Relaxed structures from a DFT study of interstitial Mg at the threading screw (c-type) dislocation in GaN (P63mc)

They can include metastable forms and reference structures, such as a clean host or a free molecule. Learned potentials proposed many of the starting structures, and made any amorphous part.

The defect in the dipole's cell (Ga336MgN336, charge -1), relaxed in r2SCAN:
673
Lattice="17.5781 -19.2567 2.5678 20.6375 19.2567 -2.5087 0 0 10.3674" pbc="T T T"
N 16.974 10.516 -1.355
N 15.39 13.273 -1.423
N 23.317 10.565 -1.295
N 24.895 13.342 -1.284
N 20.151 10.536 -1.249
N 18.569 13.281 -1.212
N 21.73 13.318 -1.164
N 20.129 16.072 -0.96
N 23.294 16.097 -0.991
Ga 13.752 8.682 -0.932
Ga 26.507 8.765 -0.856
Ga 15.351 11.429 -0.822
Ga 15.347 5.939 -0.666
Ga 24.918 5.998 -0.651
Ga 16.945 8.687 -0.694
Ga 23.328 8.731 -0.654
Ga 24.92 11.493 -0.718
Ga 20.141 8.704 -0.598
Ga 18.546 11.435 -0.632
Ga 21.733 11.466 -0.596
Ga 16.956 14.166 -0.607
Ga 18.545 5.954 -0.511
Ga 21.736 5.973 -0.504
Ga 20.134 14.201 -0.471
Ga 23.321 14.227 -0.507
Ga 16.958 3.208 -0.328
Ga 20.15 3.22 -0.276
Ga 23.332 3.242 -0.335
Ga 18.527 16.939 -0.263
N 4.24 3.237 -0.247
Ga 21.707 16.963 -0.23
Ga 12.198 0.465 0.024
Ga 15.388 0.468 -0.006
Ga 18.573 0.47 0.005
Ga 21.745 0.481 0.011
Ga 24.89 0.512 -0.021
N 7.487 3.224 0.056
N 32.852 3.252 0.139
N 9.26 0.388 0.236
Ga 2.625 2.287 0.237
Ga 17.012 -2.279 0.327
Ga 23.381 -2.269 0.368
Ga 5.821 2.285 0.355
Ga 34.475 2.258 0.427
Ga 13.829 -2.275 0.49
N 9.047 5.937 0.495
N 31.245 5.989 0.547
Ga 26.554 -2.26 0.576
Ga 31.282 2.232 0.712
N 10.617 8.68 0.681
Ga 24.974 -5.035 0.763
N 8.946 -3.131 0.786
N 10.736 3.207 0.8
N 29.622 3.226 0.751
N 29.66 8.75 0.778
N 7.429 -5.904 0.935
Ga 12.247 -5.006 0.924
Ga 10.635 -2.232 0.946
Ga 9.046 2.382 0.866
Ga 7.389 5.023 0.87
Ga 32.887 5.05 0.935
N 12.222 5.93 0.962
N 28.072 5.982 0.993
N 13.795 8.674 1.023
Ga 28.136 -5.06 1.147
N 31.405 -3.203 1.083
Ga 8.981 7.763 1.141
N 26.486 8.745 1.098
N 15.395 11.408 1.13
Ga 10.652 -7.744 1.168
N 24.9 11.504 1.236
N 5.812 -3.153 1.322
N 15.376 5.906 1.291
N 24.913 5.955 1.304
N 16.97 8.667 1.26
N 23.319 8.718 1.3
N 18.571 11.422 1.32
N 17.015 14.135 1.343
Ga 29.741 -7.813 1.421
Ga 9.064 -4.967 1.378
Ga 29.701 -2.328 1.419
N 13.805 3.128 1.434
N 26.524 3.168 1.376
Ga 10.581 5.014 1.383
Ga 29.724 5.044 1.392
N 18.559 5.921 1.444
N 20.149 8.687 1.354
N 21.732 11.472 1.357
N 23.312 14.255 1.447
Ga 7.475 -7.746 1.521
N 34.565 -3.225 1.464
N 21.74 5.939 1.45
Ga 12.163 7.77 1.524
N 20.149 14.222 1.483
Ga 31.335 -5.065 1.647
N 16.979 3.158 1.628
N 23.346 3.18 1.622
Ga 28.117 7.825 1.589
Ga 13.758 10.512 1.625
N 7.161 -0.364 1.668
N 28.219 0.346 1.658
N 20.163 3.173 1.68
Ga 26.524 10.58 1.738
N 18.563 16.974 1.693
N 21.72 17.002 1.724
Ga 5.875 -5.018 1.795
N 32.966 -0.462 1.831
N 4.162 -0.386 1.808
Ga 15.35 7.766 1.828
Ga 15.375 13.226 1.804
Ga 7.397 -2.245 1.895
N 1.026 -0.41 1.852
N 36.086 -0.425 1.905
N 24.966 0.411 1.941
Ga 28.178 2.293 1.874
Ga 13.753 5.017 1.861
Ga 26.541 5.055 1.853
Ga 24.936 7.812 1.87
Ga 16.957 10.505 1.876
Ga 23.34 10.558 1.935
Ga 24.931 13.326 1.945
N 29.479 -0.387 1.966
N 12.252 0.283 1.98
N 15.418 0.391 1.95
N 18.593 0.415 1.961
N 21.777 0.422 1.968
Ga 18.551 7.777 1.992
Ga 21.747 7.794 2.008
Ga 20.155 10.523 1.984
Ga 18.573 13.235 2.025
Ga 32.953 -2.372 2.099
Ga 12.232 2.215 2.053
Ga 16.954 5.033 2.093
Ga 23.348 5.055 2.097
Ga 21.743 13.294 2.066
Ga 4.248 -2.274 2.191
N 2.61 2.353 2.194
Ga 20.153 5.044 2.165
Ga 23.326 16.059 2.237
N 15.397 -16.024 2.329
N 18.604 -16.022 2.26
N 17.02 -2.335 2.282
N 20.209 -2.327 2.259
N 23.404 -2.329 2.328
Ga 8.805 0.348 2.314
Ga 15.385 2.285 2.316
Ga 24.957 2.312 2.288
N 5.796 2.382 2.305
Ga 20.143 16.03 2.268
N 13.841 -2.359 2.441
Ga 18.571 2.296 2.396
Ga 21.762 2.305 2.397
N 34.44 2.334 2.39
N 16.998 -13.286 2.525
N 20.205 -13.288 2.519
N 18.615 -5.069 2.488
N 21.807 -5.069 2.527
Ga 31.36 0.356 2.542
N 18.606 -10.548 2.618
N 17.015 -7.805 2.643
N 20.21 -7.81 2.619
N 15.423 -5.074 2.595
N 26.62 -2.375 2.554
Ga 2.599 0.463 2.592
Ga 5.715 0.477 2.588
N 13.804 -13.265 2.709
N 23.417 -13.301 2.69
N 21.809 -10.555 2.685
N 15.41 -10.536 2.712
N 23.405 -7.816 2.747
N 24.995 -5.075 2.719
Ga 17.009 -0.452 2.702
Ga 26.549 -0.455 2.7
Ga 20.185 -0.447 2.701
Ga 23.367 -0.439 2.721
Ga 34.503 0.429 2.669
Ga 37.659 0.45 2.662
Ga 17.012 -16.975 2.813
N 13.817 -7.802 2.817
Ga 13.848 -0.457 2.758
N 8.958 2.271 2.823
N 31.244 2.253 2.773
N 7.416 5.056 2.823
N 25.006 -10.576 2.908
N 12.236 -5.08 2.876
N 10.681 -2.416 2.906
N 32.838 5.066 2.882
N 12.206 -10.517 2.951
N 26.583 -7.851 3.015
Ga 18.617 -3.199 2.98
Ga 21.797 -3.196 3.007
Ga 4.194 3.21 2.981
Ga 18.602 -14.223 3.074
N 10.613 -7.755 3.125
N 28.156 -5.175 3.099
Ga 15.447 -3.204 3.075
Ga 10.719 -0.529 3.112
N 9.027 7.757 3.098
Ga 15.418 -14.225 3.162
Ga 21.786 -14.227 3.152
Ga 20.196 -11.47 3.248
Ga 17.03 -5.954 3.214
Ga 20.205 -5.955 3.182
Ga 24.977 -3.19 3.164
Ga 17.015 -11.468 3.258
Ga 18.612 -8.712 3.266
Ga 21.79 -8.717 3.322
Ga 23.377 -5.959 3.299
N 9.011 -4.98 3.338
N 29.816 -2.716 3.327
Ga 7.372 3.176 3.27
Ga 32.836 3.17 3.302
N 10.626 4.967 3.344
Ga 23.375 -11.483 3.401
Ga 13.835 -11.447 3.428
Ga 15.434 -8.705 3.364
N 29.784 -7.836 3.376
Ga 13.856 -5.96 3.401
Ga 12.305 -3.23 3.376
N 29.65 5.022 3.352
Ga 24.958 -8.743 3.528
N 7.434 -7.741 3.477
N 12.205 7.741 3.481
N 28.073 7.81 3.541
Ga 12.243 -8.685 3.6
Ga 26.518 -6.016 3.585
N 31.415 -5.134 3.594
N 13.793 10.511 3.581
Ga 10.656 -11.443 3.732
Ga 10.657 -5.917 3.746
Ga 28.095 -3.365 3.652
Ga 8.977 5.916 3.72
N 26.49 10.577 3.691
Ga 28.145 -8.74 3.849
N 5.845 -4.972 3.752
N 27.997 2.247 3.843
N 13.8 4.979 3.818
N 26.476 5.04 3.807
Ga 31.29 5.963 3.774
N 15.382 7.752 3.783
N 24.904 7.803 3.824
N 16.972 10.52 3.829
N 15.385 13.281 3.758
Ga 9.066 -8.675 3.932
N 7.428 -2.165 3.854
Ga 29.532 -0.949 3.856
N 18.561 7.769 3.945
Ga 10.571 8.683 3.909
N 20.15 10.538 3.937
N 23.32 10.561 3.889
N 24.898 13.335 3.899
Ga 29.745 -6.006 3.995
Ga 9.081 -3.154 3.991
N 33.077 -2.475 4.024
N 12.245 2.175 3.997
Ga 10.565 3.133 3.994
Ga 29.666 3.201 4.015
N 16.974 5.005 4.047
N 23.318 5.035 4.05
N 21.735 7.787 3.96
Ga 29.703 8.741 4.004
N 18.56 13.289 3.979
N 21.729 13.317 4.02
N 4.255 -2.228 4.146
N 20.149 5.021 4.117
Ga 7.479 -5.916 4.162
N 24.893 2.277 4.239
Ga 12.155 5.921 4.189
Ga 28.111 5.985 4.208
N 20.124 16.074 4.223
N 23.293 16.095 4.193
Ga 31.372 -3.325 4.322
N 31.336 -0.417 4.277
N 15.39 2.244 4.269
Ga 13.752 8.683 4.251
Ga 26.521 8.743 4.323
N 18.568 2.262 4.35
N 21.74 2.271 4.35
Ga 15.348 11.435 4.359
Ga 5.896 -3.168 4.547
N 2.64 0.503 4.544
N 5.844 0.537 4.52
Ga 15.347 5.939 4.518
Ga 24.929 5.988 4.532
Ga 16.945 8.689 4.49
Ga 23.333 8.726 4.529
Ga 24.925 11.485 4.464
N 34.492 0.476 4.617
N 37.672 0.493 4.617
Ga 26.519 3.255 4.601
Ga 20.142 8.705 4.586
Ga 18.543 11.439 4.554
Ga 21.735 11.465 4.587
Ga 16.941 14.178 4.589
Ga 34.594 -3.348 4.717
N 13.78 -0.506 4.714
N 16.983 -0.49 4.656
N 20.166 -0.484 4.655
N 23.324 -0.484 4.674
N 26.409 -0.498 4.664
Ga 13.747 3.194 4.657
Ga 18.547 5.954 4.673
Ga 21.741 5.971 4.68
Ga 20.132 14.203 4.713
Ga 23.322 14.224 4.676
N 16.996 -16.916 4.772
Ga 23.337 3.238 4.848
N 18.603 -3.226 4.935
Ga 7.503 -0.4 4.907
Ga 28.003 0.514 4.869
N 4.237 3.238 4.938
Ga 16.959 3.208 4.855
Ga 20.152 3.22 4.908
Ga 18.52 16.942 4.918
N 18.596 -14.175 5.029
N 15.397 -3.227 5.031
N 21.805 -3.228 4.963
Ga 33.049 -0.732 4.967
Ga 4.254 -0.446 5.042
Ga 21.704 16.963 4.955
N 15.398 -14.184 5.118
N 21.793 -14.169 5.105
N 20.211 -5.967 5.136
N 25.011 -3.233 5.126
Ga 1.055 -0.462 5.081
Ga 36.094 -0.483 5.128
N 10.463 -0.402 5.093
N 17.002 -11.442 5.212
N 20.202 -11.441 5.2
N 18.607 -8.704 5.219
N 17.007 -5.962 5.167
Ga 12.198 0.464 5.207
Ga 15.389 0.467 5.178
Ga 18.574 0.469 5.189
Ga 21.746 0.48 5.196
Ga 24.893 0.508 5.164
N 7.486 3.226 5.241
N 15.405 -8.696 5.317
N 21.809 -8.712 5.276
N 23.413 -5.975 5.256
N 12.168 -3.196 5.338
N 32.792 3.337 5.284
N 23.403 -11.458 5.355
N 13.802 -11.435 5.38
N 13.798 -5.951 5.356
N 9.26 0.388 5.42
Ga 2.62 2.288 5.421
Ga 18.591 -16.052 5.49
N 25.006 -8.735 5.485
N 26.604 -5.987 5.544
Ga 17.012 -2.28 5.511
Ga 20.198 -2.279 5.487
Ga 5.819 2.286 5.539
Ga 15.403 -16.066 5.566
N 12.201 -8.686 5.556
N 28.225 -3.216 5.622
Ga 23.382 -2.27 5.554
Ga 34.395 2.284 5.609
Ga 20.188 -13.299 5.748
N 10.609 -11.448 5.689
N 10.592 -5.92 5.705
Ga 18.613 -5.032 5.718
Ga 13.828 -2.276 5.673
Ga 30.657 0.537 5.686
N 9.048 5.941 5.679
N 31.222 6.029 5.735
Ga 17.006 -13.302 5.755
Ga 18.605 -10.544 5.849
N 28.194 -8.745 5.807
Ga 20.203 -7.79 5.85
Ga 15.43 -5.029 5.826
Ga 21.797 -5.034 5.757
Ga 26.558 -2.259 5.769
Ga 13.828 -13.296 5.925
Ga 23.371 -13.31 5.918
Ga 15.425 -10.537 5.939
Ga 21.789 -10.549 5.915
N 9.022 -8.681 5.887
Ga 17.021 -7.784 5.874
Ga 24.974 -5.034 5.949
N 10.618 8.69 5.865
Ga 13.836 -7.777 6.048
Ga 23.386 -7.797 5.977
N 29.788 -5.979 5.954
N 8.946 -3.134 5.97
N 10.735 3.209 5.984
N 29.456 3.427 5.964
N 29.649 8.771 5.961
Ga 24.973 -10.569 6.138
N 7.43 -5.912 6.118
Ga 12.246 -5.009 6.107
Ga 10.634 -2.234 6.13
Ga 9.046 2.383 6.05
Ga 7.389 5.026 6.054
Ga 32.897 5.126 6.105
N 12.222 5.934 6.145
Ga 12.24 -10.527 6.176
Ga 26.561 -7.81 6.249
N 28 6.065 6.158
N 13.794 8.683 6.207
Ga 28.141 -5.041 6.339
N 31.359 -3.185 6.267
Ga 31.209 2.702 6.252
Ga 8.984 7.768 6.325
N 26.46 8.776 6.276
N 15.392 11.427 6.313
Ga 10.652 -7.752 6.351
N 16.967 8.675 6.443
N 24.889 11.516 6.418
N 5.812 -3.156 6.505
N 15.375 5.91 6.474
N 24.892 5.97 6.486
N 20.141 8.697 6.538
N 23.309 8.727 6.482
N 18.558 11.447 6.506
N 21.725 11.479 6.54
N 16.983 14.202 6.538
Ga 29.739 -7.812 6.604
Ga 9.063 -4.971 6.561
N 13.805 3.13 6.617
N 26.476 3.197 6.556
Ga 10.581 5.017 6.567
Ga 29.645 5.198 6.61
N 18.555 5.925 6.627
N 21.731 5.945 6.633
N 23.306 14.259 6.63
Ga 7.477 -7.754 6.704
N 34.534 -3.208 6.673
Ga 29.705 -2.288 6.697
Ga 12.164 7.775 6.707
N 20.141 14.23 6.665
Ga 31.33 -5.055 6.815
N 28.193 0.378 6.847
N 16.978 3.16 6.812
N 23.332 3.184 6.804
Ga 28.087 7.878 6.776
Ga 13.758 10.521 6.808
N 7.16 -0.366 6.851
N 32.9 -0.418 6.921
N 20.158 3.175 6.863
Ga 26.512 10.6 6.922
N 18.559 16.989 6.869
N 21.714 17.003 6.908
Ga 5.876 -5.021 6.978
N 1.023 -0.409 7.035
N 4.161 -0.387 6.992
Ga 13.753 5.019 7.044
Ga 26.517 5.083 7.039
Ga 15.349 7.771 7.011
Ga 15.37 13.243 6.993
Ga 7.396 -2.246 7.079
N 36.083 -0.419 7.084
N 29.519 -0.303 7.089
N 15.418 0.393 7.134
N 18.595 0.416 7.144
N 24.98 0.416 7.126
Ga 28.12 2.35 7.085
Ga 24.925 7.825 7.054
Ga 16.953 10.514 7.06
Ga 23.333 10.565 7.119
Ga 24.925 13.333 7.129
N 12.253 0.285 7.163
N 21.78 0.423 7.152
Ga 12.231 2.217 7.236
Ga 18.547 7.782 7.176
Ga 21.74 7.801 7.191
Ga 20.145 10.536 7.167
Ga 18.551 13.269 7.205
Ga 21.735 13.3 7.249
Ga 32.908 -2.3 7.281
Ga 16.952 5.035 7.276
Ga 20.148 5.046 7.348
Ga 23.337 5.061 7.28
N 18.592 -16.024 7.446
Ga 4.247 -2.276 7.374
N 20.214 -2.327 7.442
N 2.606 2.352 7.377
Ga 23.321 16.061 7.42
N 15.363 -16.032 7.527
N 17.022 -2.334 7.465
N 23.415 -2.327 7.512
Ga 8.805 0.347 7.496
Ga 15.384 2.286 7.499
Ga 24.94 2.319 7.474
N 5.795 2.381 7.488
Ga 20.132 16.035 7.451
N 13.842 -2.358 7.624
Ga 18.568 2.297 7.58
Ga 21.756 2.307 7.581
N 34.39 2.351 7.575
N 16.995 -13.286 7.71
N 20.204 -13.287 7.703
N 18.619 -5.067 7.671
N 21.814 -5.067 7.711
N 26.646 -2.35 7.747
N 18.607 -10.547 7.802
N 17.018 -7.801 7.826
N 20.213 -7.808 7.803
N 15.425 -5.072 7.778
Ga 34.493 0.416 7.827
Ga 2.598 0.462 7.775
Ga 5.714 0.476 7.771
N 23.418 -13.296 7.875
N 13.812 -13.235 7.879
N 21.811 -10.552 7.869
N 15.415 -10.526 7.892
N 23.411 -7.81 7.931
N 25.009 -5.062 7.904
Ga 13.848 -0.456 7.942
Ga 17.01 -0.451 7.886
Ga 20.188 -0.446 7.884
Ga 23.374 -0.436 7.904
Ga 26.565 -0.443 7.915
Ga 37.658 0.452 7.85
Ga 16.993 -16.974 7.997
N 13.819 -7.797 8
N 8.958 2.271 8.006
N 7.417 5.056 8.007
N 25.012 -10.563 8.093
N 12.207 -10.503 8.132
N 12.236 -5.077 8.059
N 10.681 -2.415 8.089
Mg 31.671 0.789 8.051
N 32.874 5.188 8.061
N 26.6 -7.816 8.203
Ga 18.62 -3.198 8.163
Ga 21.805 -3.194 8.191
N 31.194 2.711 8.154
Ga 4.192 3.21 8.163
Ga 15.41 -14.22 8.342
Ga 18.6 -14.222 8.257
Ga 21.786 -14.224 8.335
N 10.612 -7.748 8.307
N 28.204 -5.075 8.296
Ga 15.448 -3.202 8.258
Ga 24.999 -3.18 8.349
Ga 10.719 -0.528 8.295
N 9.028 7.757 8.282
Ga 17.015 -11.466 8.441
Ga 20.198 -11.469 8.431
Ga 18.615 -8.711 8.449
Ga 17.033 -5.951 8.397
Ga 20.21 -5.953 8.366
Ga 15.438 -8.698 8.546
Ga 21.795 -8.713 8.505
Ga 23.389 -5.952 8.483
N 9.01 -4.977 8.522
Ga 7.371 3.176 8.454
N 10.626 4.967 8.528
Ga 23.38 -11.476 8.584
Ga 13.842 -11.424 8.609
N 29.787 -7.814 8.561
Ga 13.858 -5.956 8.584
Ga 12.305 -3.227 8.559
N 29.928 -2.446 8.646
Ga 32.907 3.349 8.571
N 29.596 5.166 8.558
Ga 24.971 -8.724 8.711
N 7.428 -7.731 8.661
N 12.206 7.741 8.665
N 28.052 7.859 8.731
Ga 12.244 -8.673 8.783
Ga 26.557 -5.967 8.763
N 31.418 -5.094 8.768
N 13.795 10.509 8.763
Ga 10.651 -11.407 8.918
Ga 10.657 -5.911 8.929
N 5.842 -4.968 8.936
Ga 28.194 -3.24 8.854
Ga 8.977 5.915 8.904
N 26.482 10.595 8.877
Ga 28.151 -8.728 9.034
N 7.427 -2.164 9.037
N 27.989 2.311 9.023
N 13.8 4.979 9.002
N 26.463 5.068 8.995
Ga 31.288 6.011 8.958
N 15.382 7.751 8.966
N 24.896 7.815 9.008
Ga 9.062 -8.659 9.116
N 18.56 7.768 9.128
N 21.733 7.788 9.143
Ga 10.572 8.682 9.093
Ga 29.756 -5.982 9.181
Ga 9.081 -3.151 9.174
N 33.006 -2.271 9.232
Ga 29.811 -0.602 9.205
N 12.245 2.175 9.18
Ga 10.565 3.133 9.178
Ga 29.639 3.331 9.17
N 16.973 5.005 9.23
N 23.311 5.039 9.233
Ga 29.698 8.76 9.189
Ga 7.477 -5.909 9.346
N 4.252 -2.227 9.33
N 20.147 5.021 9.301
N 24.887 2.286 9.426
Ga 12.155 5.921 9.373
Ga 28.081 6.042 9.409
Ga 31.407 -3.307 9.52
N 15.389 2.245 9.453
N 18.567 2.262 9.534
N 21.737 2.273 9.534
Ga 5.895 -3.165 9.731
N 2.642 0.503 9.727
N 5.845 0.536 9.703
N 16.983 -0.489 9.84
N 20.165 -0.483 9.838
N 34.509 0.484 9.797
N 37.677 0.493 9.803
Ga 13.746 3.194 9.84
Ga 26.51 3.271 9.783
Ga 34.539 -3.25 9.883
N 13.78 -0.505 9.897
N 23.321 -0.482 9.856
N 26.411 -0.485 9.868
N 16.986 -16.915 9.955
N 31.328 0.431 9.98
Ga 28.03 0.521 10.047
N 18.604 -3.224 10.118
N 21.805 -3.227 10.146
Ga 7.503 -0.4 10.091
N 18.597 -14.175 10.211
N 15.397 -3.224 10.214
Ga 4.255 -0.446 10.226
N 15.398 -14.174 10.299
N 21.793 -14.17 10.288
N 20.212 -5.966 10.32
N 25.008 -3.232 10.308
Ga 1.056 -0.462 10.265
Ga 32.927 -0.528 10.259
Ga 36.091 -0.482 10.312
N 10.463 -0.401 10.276
N 17.005 -11.438 10.395
N 20.204 -11.441 10.384
N 18.609 -8.702 10.402
N 17.01 -5.957 10.35
N 23.413 -5.975 10.439
N 23.404 -11.458 10.538
N 15.411 -8.682 10.499
N 21.81 -8.711 10.459
N 13.8 -5.945 10.539
N 12.169 -3.193 10.521
N 13.817 -11.394 10.563
Ga 15.395 -16.062 10.738
Ga 18.589 -16.051 10.672
N 12.203 -8.67 10.739
N 25.007 -8.735 10.666
N 26.604 -5.989 10.719
Ga 20.198 -2.278 10.67
N 28.22 -3.228 10.798
Ga 17.011 -13.3 10.938
Ga 20.189 -13.299 10.932
N 10.608 -11.406 10.873
N 10.592 -5.913 10.888
Ga 18.615 -5.029 10.902
Ga 21.797 -5.033 10.94
Ga 18.608 -10.543 11.032
N 28.197 -8.744 10.991
Ga 20.205 -7.789 11.033
Ga 15.432 -5.026 11.01
Ga 23.371 -13.311 11.101
Ga 13.863 -13.239 11.122
Ga 15.438 -10.517 11.127
Ga 21.79 -10.55 11.098
N 9.019 -8.664 11.071
Ga 17.026 -7.777 11.058
N 29.796 -5.978 11.138
Ga 13.84 -7.769 11.232
Ga 23.386 -7.798 11.16
Ga 24.973 -10.57 11.32
Ga 12.246 -10.507 11.363
Ga 26.559 -7.813 11.428
